Relaxed crystal structures

Mg3GaN3 (R3m), relaxed in r2SCAN:
{"group": "R3m", "cell": {"a": 3.386, "c": 25.618}, "sites": [["N", "3a", 0, 0, 0], ["N", "3a", 0, 0, 0.2158], ["N", "3a", 0, 0, 0.7865], ["Ga", "3a", 0, 0, 0.1382], ["Mg", "3a", 0, 0, 0.8787], ["Mg", "3a", 0, 0, 0.296], ["Mg", "3a", 0, 0, 0.7055]]}

CaMg2GaN3 (R3m), relaxed in r2SCAN:
{"group": "R3m", "cell": {"a": 3.424, "c": 26.548}, "sites": [["Ca", "3a", 0, 0, 0], ["N", "3a", 0, 0, 0.7165], ["Mg", "3a", 0, 0, 0.4168], ["N", "3a", 0, 0, 0.4977], ["Ga", "3a", 0, 0, 0.1799], ["N", "3a", 0, 0, 0.2587], ["Mg", "3a", 0, 0, 0.5804]]}

CaMg2GaN3 (R3m), relaxed in r2SCAN:
{"group": "R3m", "cell": {"a": 3.422, "c": 26.031}, "sites": [["Ca", "3a", 0, 0, 0], ["N", "3a", 0, 0, 0.73], ["Ga", "3a", 0, 0, 0.4268], ["N", "3a", 0, 0, 0.4996], ["Mg", "3a", 0, 0, 0.1777], ["N", "3a", 0, 0, 0.2741], ["Mg", "3a", 0, 0, 0.5822]]}

CaMg2Ga2N4 (C2/m), relaxed in r2SCAN:
{"group": "C2/m", "cell": {"a": 11.386, "b": 3.306, "c": 8.217, "beta": 133.14}, "sites": [["Ca", "2a", 0, 0, 0], ["Mg", "4i", 0.1736, 0, 0.8162], ["Ga", "4i", 0.3749, 0, 0.5748], ["N", "4i", 0.2086, 0, 0.6031], ["N", "4i", 0.414, 0, 0.1373]]}

Ca2MgGaN3 (Cm), relaxed in r2SCAN:
{"group": "Cm", "cell": {"a": 11.134, "b": 3.425, "c": 5.587, "beta": 110.24}, "sites": [["N", "2a", 0, 0, 0], ["Ga", "2a", 0.1504, 0, 0.905], ["Mg", "2a", 0.8517, 0, 0.1325], ["N", "2a", 0.2906, 0, 0.2628], ["N", "2a", 0.6886, 0, 0.7602], ["Ca", "2a", 0.6243, 0, 0.3085], ["Ca", "2a", 0.3875, 0, 0.7109]]}

CaMg2GaN3 (Imm2), relaxed in r2SCAN:
{"group": "Imm2", "cell": {"a": 10.179, "b": 3.447, "c": 5.385}, "sites": [["Ga", "2a", 0, 0, 0], ["N", "4c", 0.1568, 0, 0.2138], ["N", "2b", 0, 0.5, 0.84], ["Mg", "4c", 0.2926, 0, 0.4926], ["Ca", "2b", 0, 0.5, 0.419]]}

Ca2MgGa2N4 (Cm), relaxed in r2SCAN:
{"group": "Cm", "cell": {"a": 12.035, "b": 3.361, "c": 8.444, "beta": 134.77}, "sites": [["Ca", "2a", 0, 0, 0], ["Ca", "2a", 0.1838, 0, 0.8248], ["Mg", "2a", 0.6755, 0, 0.478], ["Ga", "2a", 0.4168, 0, 0.6267], ["Ga", "2a", 0.857, 0, 0.2247], ["N", "2a", 0.2835, 0, 0.6745], ["N", "2a", 0.4407, 0, 0.1977], ["N", "2a", 0.6247, 0, 0.946], ["N", "2a", 0.8802, 0, 0.4766]]}

Ca2MgGaN3 (Cm), relaxed in r2SCAN:
{"group": "Cm", "cell": {"a": 11.993, "b": 3.412, "c": 5.733, "beta": 122.34}, "sites": [["N", "2a", 0, 0, 0], ["Ga", "2a", 0.8318, 0, 0.9662], ["Mg", "2a", 0.178, 0, 0.0276], ["N", "2a", 0.7881, 0, 0.2519], ["N", "2a", 0.2288, 0, 0.7318], ["Ca", "2a", 0.6085, 0, 0.3574], ["Ca", "2a", 0.3998, 0, 0.6339]]}

CaMg2GaN3 (Cm), relaxed in r2SCAN:
{"group": "Cm", "cell": {"a": 12.029, "b": 3.283, "c": 5.526, "beta": 123.68}, "sites": [["N", "2a", 0, 0, 0], ["Ga", "2a", 0.8405, 0, 1.0028], ["Mg", "2a", 0.1812, 0, 0.0526], ["N", "2a", 0.8032, 0, 0.3092], ["N", "2a", 0.2386, 0, 0.7622], ["Ca", "2a", 0.6087, 0, 0.3871], ["Mg", "2a", 0.3908, 0, 0.6608]]}

CaMg2GaN3 (Cm), relaxed in r2SCAN:
{"group": "Cm", "cell": {"a": 11.125, "b": 3.562, "c": 5.29, "beta": 115.76}, "sites": [["Mg", "2a", 0, 0, 0], ["N", "2a", 0.1741, 0, 0.3756], ["N", "2a", 0.8339, 0, 0.0719], ["N", "2a", 0.5091, 0, 0.8643], ["Ga", "2a", 0.6946, 0, 0.1869], ["Mg", "2a", 0.2931, 0, 0.7988], ["Ca", "2a", 0.4765, 0, 0.4156]]}

Ca3GaN3 (Imm2), relaxed in r2SCAN:
{"group": "Imm2", "cell": {"a": 3.588, "b": 11.237, "c": 5.681}, "sites": [["Ca", "2a", 0, 0, 0], ["Ca", "4d", 0, 0.2039, 0.4324], ["Ga", "2b", 0, 0.5, 0.911], ["N", "2a", 0, 0, 0.5831], ["N", "4d", 0, 0.362, 0.6971]]}

Ca3GaN3 (Cm), relaxed in r2SCAN:
{"group": "Cm", "cell": {"a": 12.798, "b": 3.374, "c": 6.085, "beta": 126.13}, "sites": [["N", "2a", 0, 0, 0], ["Ga", "2a", 0.8333, 0, 0.9371], ["Ca", "2a", 0.1965, 0, 0.0621], ["N", "2a", 0.855, 0, 0.2864], ["N", "2a", 0.2304, 0, 0.7147], ["Ca", "2a", 0.5608, 0, 0.3597], ["Ca", "2a", 0.4038, 0, 0.6515]]}

Ca2MgGaN3 (Cm), relaxed in LDA:
{"group": "Cm", "cell": {"a": 10.992, "b": 3.357, "c": 5.505, "beta": 110.15}, "sites": [["N", "2a", 0, 0, 0], ["Ga", "2a", 0.1499, 0, 0.9022], ["Mg", "2a", 0.8539, 0, 0.1409], ["N", "2a", 0.2887, 0, 0.2669], ["N", "2a", 0.6931, 0, 0.7601], ["Ca", "2a", 0.625, 0, 0.3076], ["Ca", "2a", 0.3817, 0, 0.7142]]}
